Relaxed surfaces of CsHf12B16Bi7 (P3m1)

Miller indices refer to the conventional cell with roughly a = 6.4 Å, c = 17.3 Å. A slab's termination, or an adsorbate's site, needn't be the most stable one. Unless it was free, the lattice is the bulk crystal's, which may come from another functional.

A (0001) slab (16 B, 7 Bi, 1 Cs and 12 Hf atoms, net moment 0.8 μB), relaxed in r2SCAN+rVV10 with the first 16 atoms held:
36
Lattice="6.4031 0 0 -3.2015 5.5452 0 0 0 30.4579" pbc="T T F"
Hf 1.585 0.915 12.947
Hf 4.818 0.915 12.947
Hf 3.202 3.715 12.947
Hf 0 3.697 12.953
B 0 0 14.616
B 3.202 0.002 14.611
B 0 1.849 14.603
B 3.202 1.848 14.591
B 1.602 2.772 14.611
B 4.801 2.772 14.611
B -1.601 4.621 14.603
B 1.601 4.621 14.603
Hf 1.602 0.925 16.327
Hf 4.801 0.925 16.327
Hf 0 3.697 16.324
Hf 3.202 3.695 16.327
Cs 0 0 8.417
Bi 3.202 0.012 10.478
Bi 1.611 2.767 10.478
Bi 4.792 2.767 10.478
B 0 1.849 18.048
B 3.202 1.848 18.048
B -1.6 4.621 18.048
B 1.6 4.621 18.048
B 0 0 18.061
B 3.202 0 18.062
B -1.601 2.772 18.062
B 1.601 2.772 18.062
Hf 1.601 0.924 19.723
Hf 4.802 0.924 19.723
Hf 0 3.697 19.72
Hf 3.202 3.696 19.723
Bi 0 1.846 22.249
Bi -1.603 4.622 22.249
Bi 1.603 4.622 22.249
Bi 3.202 1.848 22.255

A (11-20) slab (64 B, 28 Bi, 4 Cs and 48 Hf atoms, net moment 1 μB), relaxed in r2SCAN+rVV10 with the first 72 atoms held:
144
Lattice="11.0904 0 0 0 17.4913 0 0 0 27.6014" pbc="T T F"
Bi 0.014 2.258 11.392
Hf 3.715 4.745 11.392
Hf 9.242 4.751 11.392
B 0.002 6.409 11.392
B 1.848 6.389 11.392
B 5.545 6.414 11.392
B 7.394 6.401 11.392
Hf 3.695 8.125 11.392
Hf 9.242 8.122 11.392
B 1.848 9.847 11.392
B 7.394 9.848 11.392
B 0 9.859 11.392
B 5.545 9.859 11.392
Hf 3.694 11.523 11.392
Hf 9.242 11.522 11.392
Bi 7.396 14.02 11.392
Bi 1.848 14.066 11.392
Cs 5.545 17.479 11.392
Bi 2.765 2.258 12.98
Bi 8.311 2.258 13.005
Hf 0.915 4.745 13.008
Hf 6.46 4.745 12.976
B 2.772 6.409 12.991
B 4.621 6.401 12.993
B 8.317 6.409 12.994
B 10.166 6.401 12.992
Hf 0.925 8.125 12.991
Hf 6.47 8.125 12.994
B 4.621 9.848 12.992
B 10.166 9.848 12.992
B 2.772 9.859 12.992
B 8.318 9.859 12.993
Hf 0.926 11.523 12.99
Hf 6.471 11.523 12.995
Bi 4.62 14.02 12.994
Bi 10.165 14.02 12.99
Bi 5.56 2.258 14.593
Hf 9.261 4.745 14.593
Hf 3.697 4.751 14.593
B 0 6.414 14.593
B 1.849 6.401 14.593
B 5.547 6.409 14.593
B 7.394 6.389 14.593
Hf 3.697 8.122 14.593
Hf 9.24 8.125 14.593
B 1.849 9.848 14.593
B 7.394 9.847 14.593
B 0 9.859 14.593
B 5.546 9.859 14.593
Hf 3.697 11.522 14.593
Hf 9.239 11.523 14.593
Bi 1.851 14.02 14.593
Bi 7.394 14.066 14.593
Cs 0 17.479 14.593
Bi 2.765 2.258 16.206
Bi 8.311 2.258 16.181
Hf 0.915 4.745 16.178
Hf 6.46 4.745 16.21
B 2.772 6.409 16.195
B 4.621 6.401 16.194
B 8.317 6.409 16.192
B 10.166 6.401 16.194
Hf 0.925 8.125 16.195
Hf 6.47 8.125 16.192
B 4.621 9.848 16.194
B 10.166 9.848 16.194
B 2.772 9.859 16.194
B 8.318 9.859 16.194
Hf 0.926 11.523 16.196
Hf 6.471 11.523 16.191
Bi 4.62 14.02 16.192
Bi 10.165 14.02 16.196
Bi 1.882 13.548 7.522
Bi 5.578 2.596 7.732
Bi 7.423 13.733 7.863
Hf 3.752 5.022 8.122
Hf 9.203 5.084 8.096
Hf 3.658 11.184 8.08
Hf 9.207 11.202 8.101
Cs 0.327 17.337 8.145
Hf 3.694 8.115 8.211
Hf 9.245 8.134 8.221
B 0.036 6.406 8.277
B 1.823 6.385 8.275
B 7.356 6.445 8.295
B 5.576 6.479 8.3
B 1.815 9.749 8.287
B 0.017 9.809 8.269
B 5.563 9.796 8.268
B 7.364 9.759 8.287
Bi 8.444 2.434 9.167
Bi 4.475 13.895 9.244
Bi 10.229 13.872 9.245
Bi 2.948 2.406 9.462
Hf 6.462 4.778 9.745
Hf 0.928 11.45 9.709
Hf 6.454 11.459 9.696
Hf 0.936 4.764 9.778
B 2.773 6.423 9.824
B 4.626 6.419 9.833
B 8.315 6.445 9.835
B 10.165 6.406 9.829
Hf 0.923 8.109 9.798
Hf 6.467 8.129 9.812
B 2.769 9.833 9.83
B 4.615 9.814 9.823
B 8.315 9.844 9.832
B 10.169 9.816 9.827
B 1.851 6.399 17.743
Hf 9.239 4.784 17.808
B -0.001 6.42 17.756
B 7.393 6.432 17.766
B 5.548 6.459 17.765
Hf 3.686 8.132 17.77
Hf 9.245 8.12 17.781
B 1.843 9.818 17.76
B 5.543 9.844 17.751
B 7.394 9.822 17.756
B 11.086 9.844 17.753
Hf 3.737 4.783 17.871
Hf 3.701 11.45 17.883
Hf 9.228 11.468 17.875
Bi 0.046 2.369 18.078
Bi 1.954 13.886 18.395
Bi 7.173 13.873 18.374
Bi 6.115 2.614 18.561
Cs 4.382 16.888 18.71
B 10.139 6.402 19.314
B 2.79 6.481 19.277
B 4.569 6.485 19.313
B 8.371 6.468 19.308
B 4.583 9.746 19.297
B 2.781 9.802 19.312
B 8.352 9.802 19.316
B 10.138 9.773 19.291
Hf 0.919 8.125 19.366
Hf 6.468 8.167 19.368
Hf 0.958 5.022 19.468
Hf 0.892 11.212 19.481
Hf 6.441 11.164 19.52
Hf 6.451 5.204 19.591
Bi 2.715 2.601 19.742
Bi 10.198 13.764 19.654
Bi 4.632 13.403 20.22

A (10-12) slab (48 B, 21 Bi, 3 Cs and 36 Hf atoms, net moment 1.3 μB), relaxed in r2SCAN+rVV10 with the first 36 atoms held:
108
Lattice="6.4031 0 0 0 20.711 0 0 0 29.3578" pbc="T T F"
B 1.601 3.872 12.873
B 4.802 3.872 12.873
Hf 0 5.771 12.983
Hf 3.202 5.771 12.986
B 0 20.189 13.37
B 3.202 20.186 13.366
Hf 1.602 1.418 13.505
Hf 4.801 1.418 13.505
Bi 1.599 8.376 13.541
Bi 4.804 8.376 13.541
Bi 1.588 15.191 13.492
Bi 4.815 15.191 13.492
B 0 3.368 13.647
B 3.202 3.367 13.647
Hf 0 17.8 14.022
Hf 3.202 17.795 14.04
B 1.601 19.683 14.143
B 4.802 19.683 14.143
Cs 3.202 11.793 14.612
B 0 2.388 15.215
B 3.202 2.388 15.214
Hf 1.603 4.289 15.324
Hf 4.8 4.289 15.324
B 1.599 18.7 15.709
B 4.804 18.7 15.709
Bi 0 13.717 15.815
Hf 0 20.643 15.848
Hf 3.202 20.642 15.845
Bi 0 6.893 15.88
Bi 3.202 6.93 15.906
B 1.601 1.883 15.989
B 4.802 1.883 15.989
Hf 1.617 16.3 16.387
Hf 4.786 16.3 16.387
B 0 18.188 16.478
B 3.202 18.199 16.485
Bi 1.591 10.884 7.467
Bi 4.812 10.884 7.467
Hf 0 8.304 7.909
Hf 3.202 8.359 8.012
B 1.607 6.72 8.325
B 4.796 6.72 8.325
Bi 1.583 18.352 8.519
Bi 4.82 18.352 8.519
B 3.202 2.457 8.848
B 0 2.462 8.851
Hf 1.603 4.274 8.901
Hf 4.8 4.274 8.901
B 0 6.183 8.958
B 3.202 6.179 8.958
Hf 0 0.078 9.438
Hf 3.202 0.077 9.427
B 1.601 1.909 9.42
B 4.802 1.909 9.42
Cs 0 14.51 9.571
B 0 5.311 10.541
B 3.202 5.312 10.549
Bi 0 9.951 10.521
Hf 1.598 7.212 10.622
Hf 4.805 7.212 10.622
Bi 3.202 9.934 10.695
Bi 3.202 16.813 10.931
B 1.602 0.943 11.055
B 4.801 0.943 11.055
Hf 0 2.882 11.242
Hf 3.202 2.88 11.241
B 1.601 4.822 11.313
B 4.802 4.822 11.313
Hf 1.585 19.275 11.689
Hf 4.818 19.275 11.689
B 0 0.445 11.816
B 3.202 0.433 11.815
B 1.601 0.909 17.55
B 4.803 0.909 17.55
Hf 0 2.79 17.686
Hf 3.202 2.786 17.687
B 0 17.242 18.04
B 3.202 17.249 18.047
Hf 1.602 19.176 18.111
Hf 4.801 19.176 18.111
B 0 0.397 18.306
B 3.202 0.398 18.303
Bi 1.607 5.296 18.439
Bi 4.796 5.296 18.439
Bi 1.606 12.175 18.636
Bi 4.797 12.175 18.636
Hf 0 14.855 18.726
Hf 3.202 14.861 18.67
B 1.601 16.754 18.806
B 4.802 16.754 18.806
Hf 1.6 1.237 19.948
Hf 4.803 1.237 19.948
B 0 20.122 19.918
B 3.202 20.123 19.914
Cs 0 8.795 20.208
B 1.607 15.863 20.38
B 4.796 15.863 20.38
Hf 0 17.77 20.47
Hf 3.202 17.781 20.452
B 1.6 19.584 20.499
B 4.803 19.584 20.499
Bi 0 3.572 21.029
Bi 3.202 3.562 21.039
B 0 15.297 21.024
B 3.202 15.334 20.982
Hf 1.643 13.699 21.297
Hf 4.76 13.699 21.297
Bi 3.202 11.195 21.673

A (0001) slab (32 B, 14 Bi, 2 Cs and 24 Hf atoms, net moment 1.8 μB), relaxed in r2SCAN+rVV10 with the first 56 atoms held:
72
Lattice="6.4031 0 0 0 11.0904 0 0 0 33.8713" pbc="T T F"
Hf 1.585 0.915 12.947
Hf 4.818 0.915 12.947
Hf 3.202 3.715 12.947
Hf 1.617 6.46 12.947
Hf 4.786 6.46 12.947
Hf 0 9.261 12.947
Hf 0 3.697 12.953
Hf 3.202 9.242 12.953
B 0 0 14.616
B 3.202 0.002 14.611
B 0 1.849 14.603
B 3.202 1.848 14.591
B 1.602 2.772 14.611
B 4.801 2.772 14.611
B 1.601 4.621 14.603
B 4.803 4.621 14.603
B 0 5.547 14.611
B 3.202 5.545 14.616
B 0 7.394 14.591
B 3.202 7.394 14.603
B 1.599 8.317 14.611
B 4.804 8.317 14.611
B 1.601 10.166 14.603
B 4.802 10.166 14.603
Hf 1.602 0.925 16.327
Hf 4.801 0.925 16.327
Hf 0 3.697 16.324
Hf 3.202 3.695 16.327
Hf 1.599 6.47 16.327
Hf 4.804 6.47 16.327
Hf 0 9.24 16.327
Hf 3.202 9.242 16.324
B 0 1.849 18.05
B 3.202 1.848 18.049
B 1.601 4.621 18.05
B 4.802 4.621 18.05
B 0 7.394 18.049
B 3.202 7.394 18.05
B 1.601 10.166 18.05
B 4.802 10.166 18.05
B 0 0 18.061
B 3.202 0 18.061
B 1.601 2.772 18.061
B 4.802 2.772 18.061
B 0 5.546 18.061
B 3.202 5.545 18.061
B 1.601 8.318 18.061
B 4.803 8.318 18.061
Hf 1.603 0.926 19.725
Hf 4.8 0.926 19.725
Hf 0 3.697 19.724
Hf 3.202 3.694 19.725
Hf 1.598 6.471 19.725
Hf 4.805 6.471 19.725
Hf 0 9.239 19.725
Hf 3.202 9.242 19.724
Cs 0 11.086 8.366
Bi 0 5.559 10.431
Bi 3.202 0.021 10.484
Bi 1.627 2.806 10.456
Bi 4.776 2.806 10.456
Bi 1.602 8.268 10.455
Bi 4.801 8.268 10.455
Bi 1.595 4.609 22.204
Bi 4.808 4.609 22.204
Bi 3.202 7.409 22.201
Bi 0 1.83 22.256
Bi 3.202 1.838 22.256
Bi 0 7.396 22.26
Bi 1.598 10.17 22.252
Bi 4.805 10.17 22.252
Cs 3.202 5.582 25.466

A (11-21) slab (64 B, 28 Bi, 4 Cs and 48 Hf atoms, net moment 1 μB), relaxed in r2SCAN+rVV10 with the first 57 atoms held:
144
Lattice="11.0904 0 0 5.5452 17.7819 0 0 0 29.5219" pbc="T T F"
Hf 3.697 6.836 12.395
Hf 9.24 6.839 12.395
B 5.546 8.545 12.708
B 7.394 8.533 12.706
B 11.09 8.545 12.708
B 12.939 8.534 12.706
Bi 2.765 0.778 12.926
Bi 8.311 0.782 12.902
Hf 3.697 10.181 13.007
Hf 9.239 10.182 13.007
Hf 12.005 3.229 13.346
Hf 6.46 3.223 13.377
Bi 12.941 12.638 13.457
Bi 7.394 12.683 13.465
B 2.772 4.863 13.663
B 4.621 4.855 13.659
B 8.317 4.863 13.66
B 10.166 4.855 13.66
Hf 6.47 6.551 13.969
Hf 12.015 6.551 13.972
Cs 11.09 16.041 14.08
B 4.621 8.246 14.28
B 10.166 8.246 14.28
B 2.772 8.257 14.283
B 8.318 8.257 14.282
Bi 11.105 0.492 14.488
Hf 6.471 9.894 14.579
Hf 12.016 9.893 14.585
Hf 3.715 2.938 14.936
Hf 9.242 2.944 14.937
Bi 10.165 12.35 15.034
Bi 4.62 12.35 15.03
B 1.848 4.555 15.232
B 5.545 4.58 15.237
B 7.394 4.567 15.234
B 11.092 4.575 15.236
Hf 3.695 6.263 15.545
Hf 9.242 6.26 15.544
B 5.545 7.969 15.857
B 7.394 7.957 15.855
B 11.091 7.969 15.857
B 12.939 7.957 15.855
Bi 2.765 0.206 16.051
Bi 8.311 0.201 16.075
Hf 3.694 9.606 16.157
Hf 9.242 9.604 16.156
Hf 0.915 2.647 16.527
Hf 6.46 2.653 16.495
Bi 7.396 12.062 16.606
Bi 12.939 12.107 16.614
B 2.772 4.287 16.809
B 4.621 4.279 16.809
B 8.317 4.286 16.812
B 10.166 4.279 16.809
Hf 6.47 5.974 17.121
Hf 12.015 5.975 17.118
Cs 5.545 15.464 17.229
Bi 11.159 2.187 7.661
Hf 3.643 4.444 8.602
Hf 9.292 4.399 8.612
B 5.577 5.712 9.031
B 7.362 5.699 9.022
Bi 2.833 1.656 9.076
B 1.805 5.751 9.058
B 11.12 5.784 9.066
Hf 3.7 7.422 9.282
Hf 9.236 7.407 9.268
Bi 7.418 12.822 9.415
Bi 8.643 1.572 9.497
B 7.353 8.986 9.633
B 11.112 9.045 9.627
B 12.909 9.014 9.642
B 5.558 9.052 9.631
Hf 9.2 10.432 9.669
Hf 3.668 10.47 9.728
Bi 12.996 13.032 10.044
Hf 6.495 3.828 10.209
Hf 11.988 3.844 10.171
Cs 5.838 16.653 10.432
B 4.617 5.423 10.55
B 10.168 5.447 10.561
B 2.762 5.467 10.565
B 8.317 5.453 10.553
Hf 6.465 7.107 10.831
Hf 12.01 7.131 10.852
Bi 5.526 1.107 11.158
B 2.767 8.814 11.174
B 4.622 8.787 11.164
B 8.314 8.801 11.167
B 10.159 8.787 11.157
Hf 6.477 10.411 11.34
Hf 11.995 10.432 11.336
Bi 4.789 12.917 11.268
Bi 9.946 12.897 11.279
Hf 3.675 3.516 11.774
Hf 9.254 3.54 11.807
B 1.851 5.122 12.094
B 5.534 5.124 12.095
B 7.397 5.114 12.095
B 11.082 5.141 12.101
B 2.772 7.701 17.427
B 4.627 7.68 17.42
B 8.311 7.702 17.426
B 10.173 7.691 17.418
Hf 6.464 9.291 17.737
Hf 12.028 9.307 17.727
Bi 11.197 17.75 17.926
Hf 3.708 2.402 18.157
Hf 9.25 2.38 18.182
B 7.395 4.007 18.334
B 1.849 4.025 18.357
B 5.549 4.023 18.354
B 11.088 4.032 18.357
Bi 4.571 11.729 18.394
Bi 10.29 11.708 18.581
Hf 3.694 5.685 18.676
Hf 9.237 5.694 18.673
B 7.385 7.346 18.968
B 5.541 7.368 18.967
B 11.083 7.392 18.958
B 12.941 7.36 18.962
Bi 7.62 17.747 19.093
Hf 3.704 8.929 19.392
Hf 9.211 8.938 19.388
Bi 13.88 17.651 19.592
Hf 6.512 2.336 19.791
Hf 0.912 2.447 19.884
B 4.602 3.727 19.888
B 2.807 3.796 19.88
B 8.331 3.803 19.858
B 10.112 3.796 19.896
Hf 6.463 5.389 20.243
Hf 12.009 5.439 20.249
Bi 7.208 11.247 20.303
B 4.59 7.001 20.472
B 10.137 7.044 20.466
B 2.785 7.061 20.496
B 8.34 7.052 20.494
Bi 13.157 11.255 20.479
Cs 11.171 14.867 20.621
Hf 6.436 8.356 20.947
Hf 11.993 8.422 20.904
Bi 10.148 10.84 21.649
Bi 4.709 10.491 22.069

A (01-13) slab (48 B, 21 Bi, 3 Cs and 36 Hf atoms, net moment 1.7 μB), relaxed in r2SCAN+rVV10 with the first 36 atoms held:
108
Lattice="6.4031 0 0 -3.2015 24.139 0 0 0 27.8712" pbc="T T F"
Bi 0 16.527 12.238
Bi 3.202 16.561 12.208
B 0 10.965 12.428
B 3.202 10.965 12.429
Hf 0 13.444 12.622
Hf 3.202 13.447 12.623
B 1.599 6.555 12.798
B 4.804 6.555 12.798
Hf 1.599 9.071 12.953
Hf 4.804 9.071 12.953
B 1.601 11.594 13.106
B 4.802 11.594 13.106
Hf 0 4.699 13.261
Hf 3.202 4.716 13.27
B 0 7.177 13.481
B 3.202 7.186 13.472
Bi 3.202 1.626 13.638
Bi -1.603 18.44 14.25
Bi 1.603 18.44 14.25
B -1.601 12.876 14.438
B 1.601 12.876 14.438
Hf -1.603 15.355 14.629
Hf 1.603 15.355 14.629
B 0 8.464 14.805
B 3.202 8.469 14.803
Hf 0 10.981 14.965
Hf 3.202 10.984 14.964
B 0 13.505 15.115
B 3.202 13.504 15.116
Cs 3.202 24.13 15.213
Hf 1.617 6.629 15.29
Hf 4.786 6.629 15.29
B 1.601 9.097 15.482
B 4.803 9.097 15.482
Bi 1.588 3.552 15.663
Bi 4.815 3.552 15.663
Bi 1.598 11.901 7.495
Bi 4.798 11.901 7.495
Bi 1.579 22.994 7.924
B -0.003 7.129 8.581
B 3.2 7.131 8.575
Hf -0.001 9.572 8.682
Hf 3.198 9.57 8.685
Hf -0.048 1.201 8.925
Hf 3.204 1.21 8.884
B 1.578 2.878 8.897
B 4.786 2.891 8.919
Hf 1.595 5.361 8.97
Hf 4.798 5.365 8.993
B 1.599 7.776 9.035
B 4.799 7.775 9.036
Cs -1.61 20.886 9.109
B -0.011 3.498 9.437
B 3.197 3.485 9.473
Bi -1.602 14.375 9.958
Bi 1.601 14.375 9.958
B 1.6 9.046 10.44
B 4.8 9.046 10.44
Hf 1.601 11.486 10.632
Hf 4.801 11.486 10.632
B -0.008 4.687 10.788
B 3.2 4.692 10.792
Hf -0.002 7.188 11.014
Hf 3.201 7.186 11.016
B -0.001 9.686 11.1
B 3.201 9.686 11.101
Bi 1.434 23.694 11.055
Hf 4.807 2.792 11.288
Hf 1.586 2.866 11.266
Bi -1.792 24.026 11.261
B 1.597 5.309 11.46
B 4.8 5.294 11.466
B -0.001 14.758 16.447
B 3.201 14.76 16.446
Hf -0.001 17.236 16.673
Hf 3.201 17.232 16.673
B 1.604 10.36 16.813
B 4.794 10.359 16.812
Hf -1.604 12.861 16.895
Hf 1.601 12.861 16.895
Bi -0.001 20.408 16.993
Bi 3.2 20.369 16.981
B -1.601 15.367 17.122
B 1.599 15.367 17.122
Hf 3.2 8.516 17.311
Hf -0.003 8.569 17.267
B -0.003 11.001 17.464
B 3.199 10.992 17.465
Bi 0.114 5.709 17.81
B -1.603 16.542 18.481
B 1.6 16.542 18.481
B -0.004 12.257 18.878
B 3.199 12.255 18.864
Hf -0.002 14.664 18.923
Hf 3.2 14.664 18.92
B -0.001 17.121 19.065
B 3.2 17.119 19.068
Hf 1.587 10.467 19.231
Hf 4.807 10.463 19.229
Hf -1.6 18.785 19.174
Hf 1.598 18.785 19.174
B -1.605 12.896 19.336
B 1.6 12.896 19.336
Cs 3.318 4.446 19.396
Bi -0.001 21.302 20.007
Bi 3.201 21.311 19.983
Bi -0.018 8.092 20.372
Bi 3.181 8.199 20.414

A (11-22) slab (64 B, 28 Bi, 4 Cs and 48 Hf atoms, net moment 1.1 μB), relaxed in r2SCAN+rVV10 with the first 72 atoms held:
144
Lattice="11.0904 0 0 0 18.6265 0 0 0 30.9477" pbc="T T F"
B 0 3.822 12.625
B 1.849 3.81 12.621
B 5.547 3.817 12.623
B 7.394 3.798 12.616
Bi 2.765 17.991 12.711
Bi 8.311 18 12.688
Hf 0.926 9.171 12.876
Hf 6.471 9.169 12.881
Hf 3.697 5.426 13.212
Hf 9.24 5.428 13.213
Cs 5.545 15.313 13.422
Hf 0.915 1.71 13.54
Hf 6.46 1.699 13.57
Bi 4.62 11.514 13.738
Bi 10.165 11.515 13.735
B 1.849 7.046 13.805
B 7.394 7.045 13.805
B 0 7.057 13.809
B 5.546 7.057 13.809
B 2.772 3.266 14.128
B 4.621 3.259 14.124
B 8.317 3.267 14.125
B 10.166 3.259 14.124
Bi 0.014 17.445 14.203
Hf 3.697 8.618 14.381
Hf 9.239 8.62 14.381
Hf 0.925 4.878 14.718
Hf 6.47 4.879 14.715
Hf 3.715 1.154 15.058
Hf 9.242 1.16 15.06
Bi 1.851 10.964 15.24
B 2.772 6.507 15.313
B 4.621 6.496 15.308
B 8.318 6.507 15.312
B 10.166 6.496 15.309
Bi 7.394 11.007 15.255
B 0.002 2.717 15.63
B 1.848 2.698 15.623
B 5.545 2.721 15.631
B 7.394 2.709 15.627
Bi 2.765 16.899 15.694
Bi 8.311 16.891 15.718
Hf 0.926 8.069 15.887
Hf 6.471 8.07 15.882
Hf 3.695 4.328 16.22
Hf 9.242 4.325 16.219
Cs 0 14.213 16.429
Hf 6.46 0.609 16.546
Hf 0.915 0.598 16.576
Bi 4.62 10.415 16.741
Bi 10.165 10.414 16.745
B 1.848 5.945 16.812
B 7.394 5.946 16.812
B 0 5.957 16.816
B 5.545 5.956 16.816
B 2.772 2.167 17.132
B 4.621 2.159 17.13
B 8.317 2.166 17.134
B 10.166 2.159 17.13
Bi 5.56 16.345 17.209
Hf 3.694 7.519 17.388
Hf 9.242 7.518 17.387
Hf 0.925 3.778 17.721
Hf 6.47 3.777 17.724
Hf 3.697 0.059 18.066
Hf 9.261 0.053 18.064
Bi 7.396 9.864 18.246
B 2.772 5.406 18.319
B 4.621 5.395 18.315
B 8.318 5.406 18.319
B 10.166 5.396 18.315
Bi 1.848 9.907 18.262
Bi 0.053 1.697 7.744
Bi 2.838 0.937 9.058
Hf 9.298 3.73 9.062
Hf 3.65 3.768 9.063
Bi 8.609 0.799 9.424
B 5.581 4.943 9.708
B 7.37 4.936 9.701
B 1.812 4.976 9.742
B 0.032 5.007 9.753
Cs 0.199 16.727 10.104
Hf 3.706 6.595 10.262
Hf 9.245 6.599 10.253
Hf 0.899 2.9 10.495
Hf 6.494 2.879 10.528
B 1.826 8.112 10.909
B 7.367 8.115 10.911
B 0.031 8.158 10.904
B 5.577 8.161 10.903
Bi 5.533 0.026 11.013
B 2.766 4.42 11.173
B 4.62 4.381 11.154
B 8.321 4.411 11.157
B 10.168 4.403 11.167
Hf 3.672 9.526 11.28
Hf 9.212 9.529 11.283
Hf 0.924 6.02 11.741
Hf 6.471 6.004 11.716
Bi 7.548 11.975 11.94
Hf 3.678 2.282 12.03
Bi 2.007 11.981 11.954
Hf 9.255 2.297 12.062
B 4.629 7.587 12.348
B 10.169 7.59 12.348
B 2.772 7.602 12.357
B 8.314 7.599 12.354
B 1.851 1.63 18.603
B 5.544 1.628 18.593
B 7.397 1.617 18.575
B 11.085 1.639 18.606
Bi 2.112 16.1 18.663
Hf 0.934 6.941 18.894
Hf 6.472 6.924 18.897
Bi 8.248 15.933 18.981
Hf 3.695 3.203 19.206
Hf 9.236 3.213 19.206
Cs 5.265 13.231 19.549
Hf 6.502 18.32 19.667
B 1.849 4.809 19.775
B 5.543 4.819 19.781
B 7.386 4.796 19.781
B 11.084 4.84 19.778
Hf 0.914 18.425 19.81
B 2.81 1.127 20.047
B 4.595 1.05 20.038
B 8.332 1.121 20.02
Bi 4.633 9.216 19.953
B 10.103 1.113 20.059
Bi 10.261 9.199 20.109
Hf 3.698 6.281 20.465
Hf 9.22 6.29 20.467
Hf 6.462 2.631 20.689
Hf 0.92 2.68 20.707
B 2.789 4.241 21.23
B 4.59 4.195 21.194
B 8.339 4.234 21.227
B 10.137 4.227 21.196
Bi 1.971 8.428 21.829
Bi 7.28 8.407 21.755
Hf 0.903 5.513 21.873
Hf 6.437 5.453 21.898
Bi 10.199 7.74 23.037
Bi 4.685 7.465 23.254

A (11-23) slab (64 B, 28 Bi, 4 Cs and 48 Hf atoms, net moment 2 μB), relaxed in r2SCAN+rVV10 with the first 85 atoms held:
144
Lattice="11.0904 0 0 5.5452 19.9548 0 0 0 31.8651" pbc="T T F"
Hf 3.694 8.56 12.65
Hf 9.242 8.558 12.649
Cs 11.09 15.321 12.71
B 1.849 2.529 12.99
B 5.547 2.536 12.994
B 7.394 2.518 12.985
B 11.09 2.54 12.997
B 4.621 6.32 13.246
B 10.166 6.321 13.246
B 2.772 6.331 13.251
B 8.318 6.33 13.252
Hf 0.915 0.314 13.582
Hf 6.46 0.299 13.61
Hf 3.697 4.037 13.819
Hf 9.24 4.04 13.82
Bi 5.56 17.311 13.803
Bi 7.396 10.748 13.851
Bi 12.939 10.788 13.873
Hf 6.471 7.788 14.055
Hf 12.016 7.791 14.05
B 2.772 1.765 14.399
B 4.621 1.758 14.393
B 8.317 1.766 14.396
B 10.166 1.758 14.394
B 7.394 5.549 14.649
B 1.849 5.55 14.649
B 5.546 5.56 14.655
B 11.09 5.56 14.655
Hf 9.261 19.491 15
Hf 14.787 19.496 15.002
Hf 0.925 3.269 15.225
Hf 6.47 3.27 15.222
Bi 8.311 16.547 15.195
Bi 13.856 16.535 15.217
Bi 4.62 9.977 15.256
Bi 10.165 9.979 15.253
Hf 3.697 7.017 15.455
Hf 9.239 7.019 15.456
Cs 5.545 13.78 15.516
B 1.848 0.977 15.791
B 5.545 0.999 15.803
B 7.394 0.988 15.797
B 11.092 0.995 15.801
B 2.772 4.789 16.058
B 4.621 4.78 16.052
B 8.318 4.79 16.058
B 10.166 4.779 16.053
Hf 6.46 18.713 16.417
Hf 12.005 18.728 16.389
Hf 3.695 2.499 16.626
Hf 9.242 2.496 16.625
Bi 11.105 15.77 16.609
Bi 7.394 9.247 16.68
Bi 12.941 9.207 16.658
Hf 6.471 6.25 16.857
Hf 12.016 6.247 16.861
B 2.772 0.225 17.202
B 4.621 0.217 17.2
B 8.317 0.224 17.205
B 10.166 0.217 17.2
B 1.848 4.008 17.455
B 5.545 4.019 17.461
B 7.394 4.009 17.456
B 11.091 4.019 17.461
Hf 9.242 17.955 17.809
Hf 14.806 17.95 17.806
Hf 0.925 1.729 18.028
Hf 6.47 1.728 18.031
Bi 8.311 14.994 18.023
Bi 13.856 15.006 18.001
Bi 4.62 8.438 18.059
Bi 10.165 8.436 18.063
Hf 3.694 5.478 18.262
Hf 9.242 5.476 18.261
Cs 11.09 12.239 18.323
B 5.545 19.413 18.609
B 7.394 19.402 18.603
B 11.092 19.409 18.607
B 12.939 19.391 18.597
B 2.772 3.249 18.864
B 4.621 3.238 18.859
B 8.318 3.248 18.864
B 10.166 3.239 18.859
Hf 6.46 17.187 19.195
Hf 12.005 17.172 19.223
Bi 11.133 1.267 7.814
Bi 2.848 0.32 8.972
Bi 8.559 0.134 9.285
Hf 9.301 3.046 9.456
Hf 3.659 3.086 9.461
Cs 5.747 17.51 9.617
B 5.583 4.146 10.285
B 7.376 4.141 10.278
B 1.818 4.166 10.321
B 11.125 4.192 10.339
Hf 0.902 2.002 10.733
Bi 11.09 19.061 10.741
Hf 6.496 1.981 10.767
Hf 3.706 5.718 11.074
Hf 9.248 5.723 11.067
B 2.769 3.388 11.649
B 4.622 3.353 11.624
B 8.324 3.383 11.633
B 10.172 3.371 11.642
B 7.383 7.132 11.962
B 12.93 7.13 11.957
B 5.564 7.178 11.96
B 11.11 7.171 11.955
Hf 3.685 1.146 12.162
Hf 9.257 1.153 12.19
Bi 8.372 18.184 12.329
Bi 13.867 18.215 12.267
Hf 6.473 4.885 12.421
Hf 12.017 4.893 12.449
Hf 3.69 0.882 19.415
Hf 9.238 0.885 19.42
Bi 7.425 7.582 19.632
Bi 12.875 7.587 19.637
Hf 6.464 4.629 19.681
Hf 12.017 4.638 19.681
B 8.321 18.606 19.893
B 10.144 18.558 19.897
B 13.872 18.599 19.883
B 15.69 18.572 19.897
B 1.847 2.394 20.216
B 5.542 2.408 20.223
B 7.387 2.379 20.217
B 11.083 2.422 20.222
Hf 0.919 0.073 20.793
Hf 6.46 0.056 20.787
Bi 4.597 6.771 21.034
Hf 3.709 3.737 21.135
Hf 9.22 3.742 21.142
Bi 10.236 6.657 21.291
B 4.589 1.55 21.515
B 10.142 1.588 21.524
B 2.778 1.595 21.552
B 8.343 1.581 21.552
Hf 0.9 2.748 22.401
Hf 6.442 2.663 22.418
Bi 7.171 5.566 22.786
Bi 2.083 5.572 22.938
Bi 10.187 4.797 23.89
Bi 4.653 4.229 24.182
